Relaxed structures from a DFT study of Pt on Si's site in Si (Fd-3m)

They can include metastable forms and reference structures, such as a clean host or a free molecule. Learned potentials proposed many of the starting structures, and made any amorphous part.

A periodic cell (PtSi255), relaxed in HSE06:
256
Lattice="-10.8781 10.8781 10.8781 10.8781 -10.8781 10.8781 10.8781 10.8781 -10.8781" pbc="T T T"
Si 10.888 8.154 -8.152
Si 8.159 10.858 -8.157
Si 9.532 6.798 -6.784
Si 6.799 9.505 -6.792
Si 9.517 12.221 -6.799
Si 5.433 5.445 -5.429
Si 10.9 5.445 -5.416
Si 8.163 8.153 -5.429
Si 5.436 10.855 -5.427
Si 10.881 10.87 -5.435
Si 8.156 13.573 -5.438
Si 4.07 4.086 -4.071
Si 9.524 4.091 -4.067
Si 14.964 4.073 -4.069
Si 6.798 6.799 -4.069
Si 4.073 9.507 -4.067
Si 9.526 9.512 -4.071
Si 6.796 12.222 -4.074
Si 12.271 6.795 -4.044
Si 5.435 2.728 -2.713
Si 10.88 2.72 -2.717
Si 8.161 5.445 -2.708
Si 13.645 5.435 -2.67
Si 5.435 8.153 -2.707
Si 10.892 8.157 -2.707
Si 2.716 10.878 -2.717
Si 8.161 10.87 -2.714
Si 5.44 13.597 -2.727
Si 2.731 16.321 -2.732
Si 4.074 1.362 -1.362
Si 17.674 4.011 -1.37
Si 6.798 4.082 -1.353
Si 12.244 4.071 -1.352
Si 4.07 6.797 -1.35
Si 9.526 6.801 -1.35
Si 1.352 9.526 -1.352
Si 6.798 9.516 -1.354
Si 4.08 12.242 -1.362
Si 1.37 14.969 -1.366
Si 5.436 0.002 -0.002
Si 2.708 2.72 0
Si 8.159 2.717 0.001
Si 13.557 2.657 -0.008
Si 19.039 2.669 -0.012
Si 5.434 5.437 0.005
Si 10.887 5.437 0.004
Si 2.709 8.161 0.005
Si 8.162 8.161 0.005
Si 0.039 10.941 -0.008
Si 5.438 10.881 0.001
Si 2.74 13.622 -0.003
Si 0.009 16.325 -0.004
Si 0.009 21.737 -0.003
Si 16.345 5.256 0.098
Si 4.082 -1.36 1.361
Si 12.209 1.32 1.364
Si 17.673 1.328 1.36
Si 1.356 1.351 1.358
Si 6.797 1.359 1.361
Si 14.903 3.972 1.375
Si 4.072 4.076 1.362
Si 9.522 4.076 1.359
Si 1.343 6.802 1.361
Si 6.798 6.799 1.357
Si 12.254 6.796 1.361
Si 4.074 9.522 1.359
Si 9.525 9.522 1.361
Si -1.307 9.625 1.375
Si 6.8 12.239 1.361
Si 1.387 12.277 1.364
Si -1.354 14.973 1.36
Si 4.094 14.97 1.363
Si 1.369 17.679 1.361
Si -1.353 20.384 1.361
Si 5.442 -2.717 2.725
Si 10.865 -2.727 2.725
Si 16.31 -2.727 2.727
Si 2.719 -0.003 2.723
Si 8.156 0.001 2.723
Si 13.584 -0.025 2.723
Si -0.012 2.707 2.718
Si 5.435 2.717 2.721
Si 10.883 2.717 2.719
Si 16.297 2.659 2.731
Si 2.707 5.439 2.714
Si 8.162 5.441 2.713
Si 13.622 5.432 2.707
Si -0.026 8.166 2.707
Si 5.435 8.157 2.713
Si 10.889 8.159 2.714
Si -2.701 10.94 2.731
Si 2.714 10.881 2.719
Si 8.161 10.881 2.721
Si 0.012 13.623 2.723
Si 5.44 13.597 2.723
Si -2.714 16.325 2.727
Si 2.731 16.325 2.725
Si -1.452 6.79 3.989
Si 4.088 -4.076 4.091
Si 9.508 -4.082 4.091
Si 14.942 -4.079 4.094
Si 1.368 -1.366 4.09
Si 6.798 -1.357 4.088
Si 12.224 -1.372 4.088
Si 14.943 1.32 4.094
Si 4.075 1.357 4.085
Si 9.518 1.362 4.082
Si 17.653 4.028 4.075
Si 1.342 4.079 4.068
Si 6.797 4.086 4.07
Si 12.252 4.081 4.073
Si 4.07 6.799 4.07
Si 9.526 6.799 4.07
Si 1.344 9.517 4.073
Si 6.8 9.511 4.07
Si -4.056 9.571 4.076
Si 4.078 12.236 4.081
Si -1.346 12.278 4.094
Si -4.081 14.972 4.086
Si 1.372 14.97 4.088
Si 6.799 14.955 4.088
Si 10.875 -0.001 5.445
Si 2.708 2.723 5.434
Si 8.16 2.734 5.429
Si 13.599 2.713 5.437
Si -0.054 5.444 5.385
Si 5.434 5.444 5.429
Si 10.89 5.442 5.428
Si -2.728 8.163 5.415
Si 2.707 8.156 5.428
Si 8.162 8.154 5.429
Si -5.438 10.903 5.441
Si -0.003 10.885 5.437
Si 5.436 10.863 5.428
Si 2.721 13.599 5.445
Si 5.444 -5.44 5.453
Si 10.863 -5.439 5.458
Si 2.733 -2.72 5.458
Si 8.152 -2.719 5.453
Si 13.574 -2.725 5.463
Si 5.437 -0.001 5.452
Si -2.718 13.621 5.451
Si 9.504 -6.79 6.828
Si 6.798 -4.079 6.82
Si 12.203 -4.076 6.834
Si 4.092 -1.368 6.828
Si 9.51 -1.353 6.81
Si 1.359 1.358 6.799
Si 6.795 1.385 6.787
Si 12.236 1.361 6.8
Si -1.371 4.078 6.782
Si 4.069 4.089 6.787
Si 9.524 4.09 6.79
Si 14.963 4.081 6.785
Si -4.08 6.799 6.781
Si 1.323 6.796 6.763
Si 6.798 6.799 6.79
Si 12.273 6.802 6.763
Si -1.367 9.517 6.785
Si 4.072 9.508 6.79
Si 9.527 9.508 6.787
Si 1.36 12.237 6.8
Si 6.801 12.212 6.787
Si -4.078 12.254 6.804
Si 8.165 0.041 8.142
Si -0.006 2.723 8.149
Si 5.434 2.74 8.149
Si -2.725 5.438 8.147
Si 2.695 5.444 8.136
Si -5.435 8.159 8.147
Si -0.013 8.155 8.146
Si 10.901 8.154 8.135
Si 8.162 10.858 8.149
Si 5.432 13.556 8.142
Si 10.873 -8.163 8.164
Si 8.138 -5.434 8.203
Si 13.582 -5.438 8.171
Si 5.458 -2.725 8.203
Si 10.829 -2.715 8.208
Si 2.723 0.005 8.164
Si 10.884 2.736 8.152
Si 8.162 5.446 8.151
Si 5.434 8.152 8.151
Si -2.722 10.879 8.151
Si 2.712 10.862 8.152
Si 12.216 -6.793 9.53
Si 1.381 -1.366 9.53
Si 6.8 -1.292 9.509
Si -1.356 1.358 9.517
Si 4.07 1.392 9.51
Si 9.524 1.388 9.514
Si -4.077 4.077 9.513
Si 1.346 4.088 9.51
Si 6.797 4.093 9.512
Si -6.79 6.8 9.511
Si -1.37 6.798 9.511
Si 4.063 6.797 9.504
Si 9.533 6.801 9.504
Si -9.507 9.51 9.51
Si -4.083 9.521 9.513
Si 1.349 9.507 9.512
Si 6.799 9.504 9.512
Si -1.362 12.234 9.517
Si 4.072 12.21 9.514
Si 9.527 12.206 9.51
Si 4.164 -4.111 9.612
Si 9.432 -4.048 9.612
Si 10.845 -5.432 10.891
Si 2.751 -2.726 10.891
Si 0.01 -0.001 10.878
Si 5.436 0.05 10.867
Si -2.718 2.718 10.876
Si 2.709 2.739 10.875
Si 8.161 2.742 10.875
Si -5.43 5.443 10.874
Si -0.011 5.442 10.875
Si 5.431 5.446 10.872
Si -8.149 8.155 10.875
Si -2.73 8.155 10.874
Si 2.709 8.151 10.875
Si 8.165 8.152 10.872
Si -0.022 10.854 10.875
Si 5.435 10.855 10.875
Si 8.129 -2.538 10.978
Pt 6.797 -4.08 12.121
Si 9.493 -6.828 12.221
Si 4.103 -1.33 12.222
Si 1.362 1.369 12.236
Si 6.801 1.391 12.238
Si -1.364 4.08 12.239
Si 4.071 4.093 12.239
Si -4.08 6.799 12.24
Si 1.349 6.797 12.239
Si 6.798 6.799 12.238
Si -1.376 9.506 12.241
Si 4.072 9.503 12.238
Si 8.032 -5.505 13.512
Si 5.565 -2.652 13.512
Si 2.73 0.013 13.596
Si -0.001 2.723 13.601
Si 5.437 2.74 13.599
Si -2.724 5.437 13.603
Si 2.709 5.444 13.605
Si 4.17 -4.07 14.867
Si 1.376 -1.359 14.946
Si -1.357 1.363 14.963
Si 4.08 1.377 14.958
Si 1.35 4.086 14.968
Si 5.447 -5.443 16.293
Si 2.772 -2.724 16.263
Si 0.01 -0.003 16.312
Si -2.719 2.721 16.33
Si 2.715 2.728 16.321
Si 4.089 -1.358 17.66
Si 1.359 1.361 17.677
Si 2.724 -0.003 19.027

A periodic cell (PtSi255, charge -1, net moment 1 μB), relaxed in r2SCAN:
256
Lattice="-10.8885 10.8885 10.8885 10.8885 -10.8885 10.8885 10.8885 10.8885 -10.8885" pbc="T T T"
Si 10.918 8.294 -8.144
Si 9.554 6.876 -6.815
Si 9.54 12.185 -6.767
Si 6.808 14.958 -6.802
Si 10.893 5.493 -5.449
Si 8.152 8.171 -5.428
Si 10.8 10.749 -5.352
Si 8.17 13.589 -5.444
Si 5.447 16.326 -5.448
Si 9.538 4.11 -4.094
Si 14.967 4.108 -4.088
Si 6.793 6.805 -4.08
Si 12.259 6.875 -4.108
Si 4.078 9.529 -4.077
Si 6.793 12.249 -4.073
Si 9.424 9.525 -3.98
Si 10.892 2.739 -2.731
Si 16.327 2.735 -2.728
Si 2.719 5.438 -2.72
Si 8.165 5.449 -2.721
Si 13.601 5.478 -2.738
Si 5.433 8.165 -2.712
Si 10.871 8.171 -2.707
Si 2.718 10.891 -2.714
Si 8.096 10.896 -2.652
Si 5.435 13.613 -2.719
Si 14.969 1.368 -1.367
Si 1.364 4.07 -1.359
Si 6.807 4.083 -1.363
Si 12.252 4.101 -1.371
Si 4.076 6.799 -1.356
Si 1.359 9.526 -1.353
Si 12.246 9.527 -1.355
Si 1.358 14.989 -1.353
Si 6.803 14.971 -1.36
Si 9.523 6.804 -1.349
Si 6.757 9.526 -1.313
Si 9.516 12.25 -1.349
Si 4.074 12.257 -1.35
Si 2.722 2.7 0.004
Si 8.174 2.725 -0.004
Si 13.608 2.731 -0.008
Si 19.055 2.713 0
Si 0 5.42 0.01
Si 5.44 5.436 0.003
Si 10.888 5.445 0.005
Si 2.715 8.159 0.008
Si 8.155 8.165 0.011
Si 0.001 10.893 0.006
Si 5.411 10.892 0.033
Si 10.884 10.888 0.005
Si 2.718 13.627 0.008
Si 0.008 16.365 0.014
Si 1.398 1.297 1.372
Si 6.816 1.361 1.35
Si 12.25 1.364 1.354
Si 17.69 1.355 1.362
Si -1.343 4.039 1.379
Si 4.083 4.065 1.36
Si 9.531 4.082 1.362
Si 14.972 4.084 1.361
Si 1.36 6.789 1.366
Si 6.799 6.799 1.367
Si 12.25 6.808 1.363
Si -1.354 9.526 1.368
Si 4.062 9.524 1.382
Si 9.521 9.529 1.366
Si 1.358 12.262 1.366
Si 6.793 12.257 1.37
Si -1.357 14.996 1.365
Si 4.073 14.998 1.371
Si 1.352 17.761 1.383
Si 2.808 -0.145 2.633
Si 10.89 -2.721 2.719
Si 16.329 -2.719 2.72
Si 8.171 -0.001 2.718
Si 13.609 0 2.716
Si 19.051 -0.004 2.723
Si 0.016 2.65 2.739
Si 5.438 2.699 2.722
Si 10.89 2.719 2.722
Si 16.33 2.72 2.72
Si -2.711 5.42 2.722
Si 2.718 5.42 2.725
Si 8.162 5.437 2.725
Si 13.611 5.445 2.722
Si 0.003 8.158 2.725
Si 5.435 8.159 2.728
Si 10.885 8.167 2.723
Si -2.716 10.893 2.723
Si 2.712 10.895 2.732
Si 8.157 10.891 2.725
Si 0.003 13.632 2.725
Si 5.435 13.628 2.725
Si -2.705 16.367 2.731
Si 2.717 16.381 2.726
Si 4.068 1.295 4.045
Si 9.53 -4.081 4.084
Si 14.969 -4.08 4.082
Si 4.058 -4.014 4.092
Si 6.811 -1.362 4.079
Si 12.249 -1.359 4.083
Si 17.687 -1.362 4.086
Pt 1.358 -1.228 4.084
Si 9.529 1.358 4.084
Si 14.969 1.358 4.082
Si 1.361 4.045 4.083
Si 6.801 4.069 4.079
Si 12.249 4.083 4.083
Si -1.356 6.789 4.081
Si 4.077 6.789 4.084
Si 9.523 6.803 4.083
Si -4.075 9.526 4.081
Si 1.361 9.525 4.083
Si 6.797 9.526 4.084
Si -1.355 12.262 4.08
Si 4.077 12.262 4.085
Si 9.521 12.253 4.084
Si -4.073 14.99 4.079
Si 1.361 15.005 4.083
Si 5.428 -5.411 5.435
Si 10.889 -5.444 5.444
Si 16.327 -5.443 5.444
Si 8.169 -2.72 5.446
Si 13.609 -2.721 5.446
Si 2.695 -2.594 5.416
Si 5.448 -0.004 5.443
Si 10.889 0 5.449
Si 16.327 -0.001 5.447
Si 2.705 2.65 5.427
Si 8.168 2.719 5.445
Si 13.609 2.719 5.443
Si 0.004 5.42 5.44
Si 5.433 5.42 5.444
Si 10.888 5.445 5.443
Si -2.713 8.159 5.437
Si 2.719 8.158 5.441
Si 8.157 8.161 5.443
Si -5.436 10.891 5.44
Si 0.01 10.895 5.434
Si 5.437 10.893 5.442
Si 10.883 10.888 5.443
Si -2.714 13.628 5.44
Si 2.718 13.632 5.441
Si 9.527 -6.804 6.805
Si 6.805 -4.078 6.808
Si 12.249 -4.085 6.808
Si 4.099 -1.357 6.822
Si 9.53 -1.364 6.812
Si 1.323 1.299 6.795
Si 6.808 1.356 6.803
Si 12.248 1.364 6.811
Si 4.064 4.039 6.787
Si -1.362 4.066 6.806
Si 9.527 4.084 6.805
Si 14.968 4.082 6.803
Si -4.077 6.799 6.798
Si 1.362 6.789 6.799
Si 6.794 6.793 6.8
Si 12.248 6.808 6.802
Si -6.799 9.529 6.799
Si -1.34 9.524 6.784
Si 4.076 9.526 6.798
Si 9.52 9.525 6.802
Si -4.072 12.257 6.795
Si 1.363 12.262 6.799
Si 6.799 12.256 6.802
Si -2.69 10.892 8.133
Si 8.166 -5.444 8.167
Si 5.458 -2.718 8.18
Si 10.889 -2.728 8.175
Si 2.721 -0.003 8.171
Si 8.171 0.002 8.172
Si -0.001 2.702 8.164
Si 5.443 2.713 8.165
Si 10.89 2.731 8.173
Si -2.719 5.436 8.163
Si 2.722 5.42 8.155
Si 8.165 5.444 8.166
Si 13.61 5.445 8.16
Si -5.434 8.165 8.154
Si 0.006 8.159 8.157
Si 5.434 8.162 8.156
Si 10.886 8.169 8.162
Si 2.72 10.893 8.159
Si 8.16 10.891 8.161
Si -5.441 13.613 8.157
Si 6.807 -6.807 9.529
Si 4.086 -4.078 9.528
Si 9.531 -4.095 9.537
Si 6.818 -1.361 9.54
Si 4.082 1.356 9.531
Si 9.529 1.367 9.533
Si 1.357 4.071 9.525
Si 6.803 4.082 9.525
Si -6.801 6.804 9.514
Si -1.355 6.799 9.521
Si 4.079 6.793 9.516
Si 9.524 6.81 9.526
Si -4.036 9.525 9.479
Si 1.362 9.526 9.519
Si 6.792 9.528 9.513
Si -6.795 12.249 9.515
Si 9.528 12.244 9.523
Si -1.352 12.257 9.515
Si -5.375 10.895 10.818
Si 5.445 -5.444 10.888
Si 2.723 -2.72 10.892
Si 8.176 -2.726 10.898
Si 5.45 0.002 10.893
Si -2.726 2.725 10.897
Si 2.723 2.72 10.891
Si 8.172 2.735 10.894
Si -5.443 5.449 10.886
Si 0.003 5.439 10.886
Si 5.444 5.444 10.887
Si -8.149 8.17 10.872
Si -2.711 8.165 10.878
Si 2.721 8.161 10.879
Si 8.152 8.17 10.873
Si 0.003 10.891 10.879
Si 5.439 10.891 10.882
Si 10.889 10.885 10.882
Si -6.703 9.524 12.146
Si 4.083 4.084 12.249
Si -4.071 6.804 12.245
Si 1.361 6.804 12.246
Si 6.805 6.81 12.246
Si -1.356 9.529 12.243
Si 4.08 9.525 12.242
Si 9.511 9.532 12.231
Si 6.816 -4.095 12.253
Si 4.09 -1.363 12.252
Si 1.362 1.359 12.252
Si 6.811 1.368 12.252
Si -1.36 4.083 12.253
Si 5.453 -2.728 13.611
Si 2.727 0 13.611
Si 0 2.72 13.612
Si 5.452 2.732 13.612
Si -2.717 5.445 13.61
Si 2.721 5.445 13.61
Si -5.43 8.17 13.593
Si 4.086 -4.085 14.971
Si 1.361 -1.359 14.971
Si 4.09 1.365 14.97
Si -4.093 4.101 14.975
Si 1.361 4.083 14.971
Si 2.724 -2.721 16.33
Si -2.73 2.731 16.33
Si 2.721 2.72 16.331
Si 1.36 1.359 17.691
Si 4.081 4.083 17.689
Si 2.725 -0.001 19.048
Si -0.002 2.72 19.052
Si 1.364 -1.362 20.409

A periodic cell (PtSi255, charge +2), relaxed in DD-r2SCAN (8.5% exact exchange):
256
Lattice="-10.8755 10.8755 10.8755 10.8755 -10.8755 10.8755 10.8755 10.8755 -10.8755" pbc="T T T"
Si 9.516 9.518 -9.516
Si 8.159 10.874 -8.153
Si 9.516 6.798 -6.796
Si 6.797 9.518 -6.796
Si 6.797 14.95 -6.796
Si 16.305 5.442 -5.434
Si 8.153 8.155 -5.44
Si 13.588 8.15 -5.446
Si 5.437 10.876 -5.438
Si 10.879 10.868 -5.434
Si 4.078 4.079 -4.074
Si 9.516 4.079 -4.077
Si 6.799 6.793 -4.082
Si 12.234 6.796 -4.079
Si 4.08 9.516 -4.079
Si 9.512 9.516 -4.079
Si 6.795 12.235 -4.079
Si 5.436 2.72 -2.715
Si 2.717 5.441 -2.716
Si 8.153 5.435 -2.72
Si 13.588 5.429 -2.725
Si 5.435 8.153 -2.722
Si 10.867 8.15 -2.725
Si 2.722 10.877 -2.72
Si 8.152 10.875 -2.72
Si 5.439 13.598 -2.722
Si 2.721 16.316 -2.72
Si 4.076 1.361 -1.358
Si 9.516 1.359 -1.357
Si 6.797 4.079 -1.357
Si 12.234 4.074 -1.359
Si 17.673 4.07 -1.36
Si 4.08 6.797 -1.359
Si 9.512 6.797 -1.359
Si 14.953 6.78 -1.359
Si 1.367 9.516 -1.36
Si 6.796 9.514 -1.361
Si 12.218 9.516 -1.359
Si 4.079 12.237 -1.361
Si 9.508 12.235 -1.36
Si 1.363 14.955 -1.359
Si -0.001 0 0
Si 5.437 0 0
Si 10.875 0 0
Si 16.313 0 0
Si 2.715 2.722 0.002
Si 8.159 2.722 -0.002
Si 13.593 2.715 -0.001
Si 19.033 2.715 0.001
Si -0.004 5.442 0.008
Si 5.437 5.438 0
Si 10.879 5.442 -0.008
Si 16.313 5.426 0
Si 2.722 8.155 0.001
Si 8.152 8.155 -0.001
Si 0.012 10.876 0
Si 5.437 10.876 0
Si 10.863 10.876 0
Si 2.722 13.596 -0.001
Si 8.152 13.596 0.001
Si 2.715 19.029 -0.002
Si 9.516 -1.359 1.358
Si 14.951 -1.358 1.362
Si 1.358 1.359 1.358
Si 6.799 1.361 1.358
Si 12.234 1.358 1.36
Si 17.674 1.358 1.362
Si -1.359 4.074 1.36
Si 4.078 4.079 1.358
Si 9.519 4.082 1.362
Si 14.953 4.07 1.36
Si 1.363 6.797 1.36
Si 6.795 6.797 1.36
Si 12.236 6.799 1.37
Si -1.343 9.516 1.359
Si 4.079 9.514 1.362
Si 9.508 9.516 1.36
Si 1.367 12.235 1.36
Si 6.796 12.237 1.362
Si -1.361 14.952 1.37
Si 4.08 14.955 1.36
Si 1.355 17.669 1.362
Si 10.872 -2.716 2.721
Si 16.312 -2.715 2.72
Si 2.717 -0.001 2.715
Si 8.157 0.001 2.715
Si 13.591 0.002 2.722
Si 0.002 2.716 2.721
Si 5.438 2.72 2.715
Si 10.878 2.72 2.716
Si 16.314 2.715 2.72
Si -2.713 5.429 2.725
Si 2.721 5.435 2.721
Si 8.158 5.441 2.716
Si 13.598 5.435 2.715
Si 0.008 8.15 2.725
Si 5.439 8.153 2.722
Si 10.872 8.16 2.715
Si -2.72 10.848 2.718
Si 2.722 10.875 2.72
Si 8.152 10.877 2.72
Si 0.002 13.591 2.715
Si 5.435 13.598 2.722
Si 2.717 16.311 2.716
Si -0.003 19.031 2.716
Si 9.516 -4.079 4.078
Si 14.953 -4.074 4.079
Si 1.358 -1.359 4.075
Si 6.797 -1.36 4.071
Si 12.231 -1.361 4.082
Si -1.356 1.362 4.082
Si 4.077 1.36 4.071
Si 9.516 1.359 4.075
Si 14.953 1.358 4.079
Si 1.358 4.079 4.078
Si 6.797 4.079 4.075
Si 12.233 4.077 4.079
Si -1.359 6.796 4.079
Si 4.076 6.793 4.082
Si 9.514 6.796 4.079
Si 14.943 6.799 4.077
Si -4.079 9.516 4.095
Si 1.363 9.516 4.079
Si 6.795 9.516 4.079
Si 12.236 9.506 4.077
Si -1.361 12.246 4.077
Si 4.08 12.235 4.079
Si 9.512 12.235 4.079
Si -4.068 14.952 4.077
Si 1.36 14.955 4.079
Si 10.872 -5.435 5.441
Si 8.152 -2.715 5.435
Si 13.592 -2.716 5.441
Si 5.437 0 5.426
Si 10.871 0.008 5.442
Si -2.718 2.716 5.441
Si 2.722 2.715 5.435
Si 8.162 2.725 5.43
Si 13.597 2.72 5.435
Si -5.43 5.442 5.434
Si 0.002 5.435 5.441
Si 5.445 5.434 5.442
Si 10.878 5.44 5.435
Si -2.713 8.15 5.446
Si 2.721 8.155 5.441
Si 8.158 8.16 5.435
Si -5.438 10.876 5.45
Si -0.004 10.868 5.434
Si 5.437 10.876 5.438
Si -2.723 13.591 5.441
Si 2.717 13.592 5.435
Si -0.003 16.311 5.435
Si 9.516 -6.798 6.797
Si 6.807 -4.077 6.799
Si 12.235 -4.079 6.797
Si 4.078 -1.359 6.781
Si 9.514 -1.37 6.799
Si 1.36 1.37 6.799
Si 6.796 1.359 6.781
Si 12.238 1.359 6.797
Si -1.361 4.079 6.796
Si 4.067 4.077 6.799
Si 9.516 4.079 6.797
Si 14.951 4.082 6.794
Si -4.079 6.797 6.801
Si 1.358 6.798 6.796
Si 6.797 6.801 6.797
Si 12.233 6.796 6.798
Si -6.798 9.516 6.805
Si -1.359 9.516 6.801
Si 4.078 9.518 6.797
Si 9.519 9.514 6.794
Si -4.078 12.235 6.805
Si 1.355 12.237 6.794
Si 6.797 12.233 6.797
Si 4.078 14.95 6.797
Si 10.872 -8.155 8.16
Si 8.152 -5.44 8.161
Si 5.41 -2.718 8.157
Si 10.878 -2.715 8.161
Si 2.719 -0.028 8.157
Si 8.156 0.028 8.157
Si -0.003 2.715 8.161
Si 5.465 2.718 8.157
Si 10.883 2.725 8.151
Si -2.718 5.435 8.16
Si 2.722 5.441 8.161
Si 8.162 5.446 8.151
Si -5.437 8.155 8.161
Si 0.002 8.155 8.16
Si 5.438 8.161 8.156
Si 10.878 8.16 8.155
Si -8.158 10.877 8.161
Si -2.718 10.875 8.161
Si 2.715 10.874 8.154
Si 8.159 10.877 8.154
Si -0.003 13.592 8.155
Si 5.436 13.59 8.156
Si 9.516 -9.518 9.516
Si 12.231 -6.793 9.514
Si 9.514 -4.077 9.506
Si 6.803 -1.366 9.51
Si 4.071 1.366 9.51
Si 9.532 1.359 9.516
Si -4.081 4.079 9.516
Si 1.36 4.077 9.506
Si 6.796 4.095 9.516
Si -6.798 6.797 9.518
Si -1.356 6.793 9.514
Si 4.077 6.805 9.516
Si 9.516 6.801 9.516
Si -9.517 9.516 9.518
Si -4.077 9.514 9.517
Si 1.358 9.518 9.516
Si 6.799 9.517 9.514
Si 4.076 12.234 9.514
Si 2.719 -2.718 10.848
Si 8.156 2.718 10.848
Si 8.156 -2.718 10.903
Pt 5.437 0 10.876
Si 2.719 2.718 10.903
Si -5.438 5.438 10.876
Si 0.003 5.434 10.884
Si 5.437 5.45 10.876
Si 10.871 5.434 10.868
Si -2.716 8.153 10.878
Si 2.717 8.161 10.877
Si 8.157 8.161 10.875
Si 6.796 -4.095 12.235
Si 4.071 -1.366 12.242
Si 1.342 1.359 12.235
Si 6.803 1.366 12.242
Si -1.364 4.079 12.235
Si 4.078 4.095 12.235
Si -4.079 6.797 12.233
Si 1.358 6.801 12.235
Si 6.797 6.805 12.236
Si -6.8 9.514 12.234
Si 5.465 -2.718 13.594
Si 2.719 0.028 13.594
Si -0.009 2.725 13.601
Si 5.41 2.718 13.594
Si -2.722 5.441 13.596
Si 2.712 5.446 13.601
Si 8.152 5.441 13.591
Si -5.439 8.155 13.591
Si 4.078 1.359 14.971
Si -4.077 4.082 14.958
Si 1.358 4.079 14.955
Si -6.798 6.797 14.95
Si 2.722 -2.715 16.316
Si 0.003 0.008 16.31
Si -2.722 2.72 16.316
Si 2.712 2.725 16.322
Si 5.429 5.434 16.31
Si 1.358 1.359 17.677
